Relaxed point defects in OGeSr3 (Pnma)

Each is one defect in a periodic cell, named by the atoms that it adds and removes. Nearby atoms may have rearranged, and its site needn't be the most stable one. Unless it was free, the lattice is the bulk crystal's, which may come from another functional.

Sr in place of one Ge atom (Ge11O12Sr37, charge +3, atomic moments summing to 0.2 μB), relaxed in r2SCAN:
60
Lattice="7.1478 0 -7.1357 0 -10.1087 0 -7.1478 0 -14.2713" pbc="T T T"
Sr -0.127 -7.584 -18.266
O 0.022 -0.013 -17.853
O 0.025 -5.039 -17.848
Ge -3.312 -7.58 -17.668
Sr 0.264 -2.527 -17.582
Sr 2.09 -9.933 -16.331
Sr 2.085 -5.248 -16.336
Sr -1.841 -4.837 -16.099
Sr -1.83 -0.212 -16.107
Sr -3.844 -2.524 -14.514
Sr -0.166 -7.592 -14.382
Ge -7.085 -7.578 -14.31
O -3.626 -5.034 -14.295
Ge -0.058 -2.522 -14.256
O -3.602 -0.002 -14.292
Sr -3.801 -7.571 -13.99
Sr -5.571 -4.879 -12.703
Sr -5.568 -0.165 -12.698
Sr 1.762 -4.751 -12.506
Sr 1.77 -0.309 -12.525
Sr -1.971 -4.716 -12.303
Sr -1.968 -0.349 -12.308
Ge -3.404 -7.576 -10.788
Ge 3.641 -7.574 -10.774
O 0.03 -5.034 -10.661
Ge -3.654 -2.517 -10.701
Ge 3.489 -2.531 -10.729
O 0.029 -0.004 -10.691
Sr -0.137 -7.573 -10.649
Sr 0.151 -2.526 -10.314
Sr 2.006 -9.791 -9.061
Sr 1.985 -5.367 -9.033
Sr 5.52 -9.796 -8.779
Sr 5.499 -5.371 -8.797
Sr -1.547 -10.046 -8.701
Sr -1.554 -5.124 -8.696
Sr 3.616 -2.527 -7.585
Sr -3.616 -2.533 -7.477
Ge 0.138 -7.587 -7.215
O 3.592 -10.105 -7.133
O -3.55 -5.057 -7.145
O 3.593 -5.056 -7.127
Ge -0.084 -2.53 -7.106
Ge 7.049 -2.523 -7.086
O -3.526 -0.021 -7.141
Sr -3.263 -7.592 -6.839
Sr 3.573 -7.58 -6.634
Sr 1.647 -4.717 -5.514
Sr 1.635 -0.332 -5.531
Sr 5.243 -4.697 -5.27
Sr 5.229 -0.356 -5.262
Sr -1.905 -4.695 -5.185
Sr -1.909 -0.369 -5.175
Sr -0.103 -7.584 -4.037
O 0.008 -10.102 -3.586
O 0.003 -5.059 -3.588
Ge 3.487 -2.53 -3.533
Sr 0.077 -2.523 -3.124
Sr 1.912 -9.765 -1.998
Sr 1.89 -5.391 -1.991

Sr in place of one Ge atom (Ge11O12Sr37, charge +1, atomic moments summing to 0.8 μB), relaxed in r2SCAN:
60
Lattice="7.1478 0 -7.1357 0 -10.1087 0 -7.1478 0 -14.2713" pbc="T T T"
Sr -0.12 -7.6 -18.221
O 0.013 -5.044 -17.861
O 0.005 -0.054 -17.906
Ge -3.334 -7.566 -17.715
Sr 0.274 -2.53 -17.625
Sr 2.087 -9.928 -16.359
Sr 2.071 -5.201 -16.299
Sr -1.853 -4.8 -16.116
Sr -1.703 -0.195 -15.98
Sr -0.194 -7.484 -14.502
Sr -3.873 -2.524 -14.491
Ge -7.04 -7.57 -14.288
O -3.619 -5.035 -14.289
Ge -0.055 -2.576 -14.32
O -3.644 -0.042 -14.297
Sr -3.701 -7.598 -13.916
Sr 3.704 -7.583 -13.868
Sr -5.526 -4.941 -12.663
Sr -5.606 -0.141 -12.74
Sr 1.635 -0.314 -12.648
Sr 1.725 -4.715 -12.542
Sr -1.938 -4.677 -12.324
Sr -1.975 -0.339 -12.291
Sr -0.085 -7.582 -10.96
Ge -3.454 -7.55 -10.714
Ge -3.66 -2.533 -10.717
Ge 3.488 -2.529 -10.722
O 0.031 -0.025 -10.662
Ge 3.774 -7.577 -10.635
O 0.035 -5.02 -10.649
Sr 0.108 -2.52 -10.256
Sr 2.027 -9.78 -9.116
Sr 1.96 -5.396 -9.044
Sr 5.49 -5.373 -8.807
Sr -1.534 -9.871 -8.693
Sr 5.566 -9.806 -8.729
Sr -1.577 -5.298 -8.74
Sr 3.606 -2.529 -7.588
Sr -3.516 -2.516 -7.5
Ge 0.165 -7.576 -7.173
O 3.591 -5.055 -7.127
O -3.528 -5.041 -7.132
Ge -0.098 -2.54 -7.079
Ge 7.043 -2.541 -7.071
O -3.526 -0.009 -7.133
O 3.586 -0.009 -7.127
Sr 3.565 -7.59 -6.671
Sr 1.588 -0.315 -5.567
Sr 1.663 -4.741 -5.493
Sr 5.262 -4.717 -5.29
Sr -1.894 -4.708 -5.195
Sr 5.172 -0.359 -5.198
Sr -1.967 -0.334 -5.133
Sr -0.084 -7.591 -4.014
O 0.018 -5.058 -3.572
O 0.02 -0.002 -3.572
Ge 3.475 -2.538 -3.529
Sr 0.074 -2.526 -3.128
Sr 1.983 -9.774 -2.023
Sr 1.888 -5.419 -1.941

Sr in place of one Ge atom (Ge11O12Sr37, charge -1, atomic moments summing to 0.8 μB), relaxed in r2SCAN:
60
Lattice="7.1478 0 -7.1357 0 -10.1087 0 -7.1478 0 -14.2713" pbc="T T T"
Sr -0.111 -7.588 -18.277
Ge -3.546 -7.55 -17.856
O -0.03 -5.023 -17.886
O -0.016 -0.048 -17.907
Sr 0.122 -2.525 -17.48
Sr 2.066 -9.915 -16.331
Sr 1.902 -5.31 -16.151
Sr -1.922 -5.082 -16.151
Sr -1.691 -10.012 -15.935
Sr -3.713 -2.514 -14.626
Sr 0.011 -7.564 -14.379
Ge -7.104 -7.567 -14.31
O -3.664 -5.014 -14.275
Ge -0.076 -2.57 -14.276
O -3.673 -0.044 -14.278
Sr -3.675 -7.578 -13.832
Sr 3.701 -7.576 -13.82
Sr -5.604 -0.248 -12.717
Sr 1.671 -0.415 -12.594
Sr -5.454 -4.795 -12.549
Sr 1.775 -4.687 -12.499
Sr -1.9 -4.686 -12.384
Sr -1.988 -0.314 -12.289
Sr -0.05 -7.588 -10.961
Ge -3.683 -2.542 -10.727
Ge 3.527 -2.535 -10.697
Ge -3.445 -7.563 -10.644
Ge 3.734 -7.578 -10.595
O 0.017 -5.012 -10.644
O 0.016 -0.042 -10.643
Sr 0.04 -2.527 -10.249
Sr 1.999 -9.798 -9.093
Sr 1.875 -5.38 -8.981
Sr 5.415 -5.363 -8.883
Sr -1.693 -5.324 -8.824
Sr -1.574 -9.848 -8.702
Sr 5.551 -9.806 -8.743
Sr -3.533 -2.527 -7.556
Sr 3.595 -2.526 -7.554
Ge 0.129 -7.572 -7.203
O -3.486 -4.998 -7.107
O 3.584 -5.044 -7.147
Ge -0.058 -2.532 -7.074
Ge 7.049 -2.546 -7.111
O -3.523 -0.034 -7.111
O 3.58 -0.014 -7.136
Sr 3.579 -7.586 -6.749
Sr 1.615 -0.282 -5.537
Sr 1.753 -4.767 -5.404
Sr 5.323 -4.724 -5.357
Sr -1.822 -4.69 -5.271
Sr -1.951 -0.328 -5.152
Sr 5.169 -0.337 -5.183
Sr -0.05 -7.584 -4.016
O 0.011 -5.049 -3.572
Ge 3.488 -2.547 -3.583
O 0.015 -0.001 -3.571
Sr 0.09 -2.519 -3.144
Sr 1.959 -9.763 -1.978
Sr 1.787 -5.416 -1.825

Sr in place of one Ge atom (Ge11O12Sr37, charge -3, atomic moments summing to 0.3 μB), loosely relaxed in r2SCAN:
60
Lattice="7.1478 0 -7.1357 0 -10.1087 0 -7.1478 0 -14.2713" pbc="T T T"
Sr -0.124 -7.585 -18.213
O -0.034 -5.005 -17.911
O -0.023 -0.048 -17.918
Sr 0.155 -2.519 -17.534
Sr 2.04 -9.912 -16.3
Sr 1.846 -5.279 -16.107
Sr -1.892 -5.049 -16.148
Sr -1.705 -10.09 -15.947
Sr -3.758 -2.522 -14.583
Ge -7.109 -7.576 -14.3
Sr 0.001 -7.527 -14.308
O -3.65 -5.021 -14.284
Ge -0.072 -2.545 -14.311
O -3.704 -0.059 -14.295
Sr -3.605 -7.588 -13.878
Sr 3.714 -7.584 -13.846
Sr -5.591 -0.198 -12.702
Sr 1.643 -0.358 -12.629
Sr -5.401 -4.871 -12.51
Sr 1.778 -4.665 -12.484
Sr -1.859 -4.684 -12.419
Sr -1.963 -0.295 -12.313
Sr -0.055 -7.588 -10.988
Ge -3.667 -2.558 -10.741
Ge 3.551 -2.546 -10.688
Ge 3.747 -7.584 -10.584
Ge -3.516 -7.542 -10.633
O 0.019 -4.993 -10.632
O 0.025 -0.054 -10.613
Sr 0.035 -2.516 -10.241
Sr 2 -9.802 -9.106
Sr 1.847 -5.395 -8.968
Sr -1.735 -5.352 -8.87
Sr 5.396 -5.337 -8.904
Sr -1.576 -9.835 -8.713
Sr 5.552 -9.838 -8.737
Sr -3.514 -2.524 -7.559
Sr 3.569 -2.527 -7.541
Ge 0.13 -7.573 -7.188
O -3.483 -4.991 -7.113
O 3.58 -5.046 -7.148
Ge -0.044 -2.528 -7.052
Ge 7.051 -2.547 -7.101
O -3.483 -0.052 -7.115
O 3.575 -0.014 -7.136
Sr 3.596 -7.589 -6.763
Sr 1.613 -0.252 -5.534
Sr 1.768 -4.799 -5.385
Sr 5.339 -4.723 -5.374
Sr -1.808 -4.708 -5.302
Sr 5.159 -0.332 -5.174
Sr -1.966 -0.335 -5.149
Sr -0.049 -7.586 -3.995
Ge 3.567 -7.544 -3.599
O 0.01 -5.053 -3.57
Ge 3.487 -2.565 -3.573
O 0.011 -0.004 -3.57
Sr 0.094 -2.524 -3.164
Sr 1.956 -9.759 -1.982
Sr 1.784 -5.426 -1.808
